Relaxed crystal structures

Ti4NiAl11 (P4mm), relaxed in r2SCAN:
{"group": "P4mm", "cell": {"a": 3.879, "c": 16.181}, "sites": [["Ti", "1a", 0, 0, 0], ["Ti", "1a", 0, 0, 0.2404], ["Ti", "1b", 0.5, 0.5, 0.4984], ["Ti", "1b", 0.5, 0.5, 0.7315], ["Ni", "1a", 0, 0, 0.4951], ["Al", "1a", 0, 0, 0.7396], ["Al", "1b", 0.5, 0.5, 0.2534], ["Al", "1b", 0.5, 0.5, 0.9939], ["Al", "2c", 0.5, 0, 0.1213], ["Al", "2c", 0.5, 0, 0.3793], ["Al", "2c", 0.5, 0, 0.6095], ["Al", "2c", 0.5, 0, 0.8659]]}

Ti2NiAl3 (P4/mmm), relaxed in r2SCAN:
{"group": "P4/mmm", "cell": {"a": 2.828, "c": 10.943}, "sites": [["Ni", "1a", 0, 0, 0], ["Al", "2h", 0.5, 0.5, 0.1331], ["Ti", "2g", 0, 0, 0.3148], ["Al", "1d", 0.5, 0.5, 0.5]]}
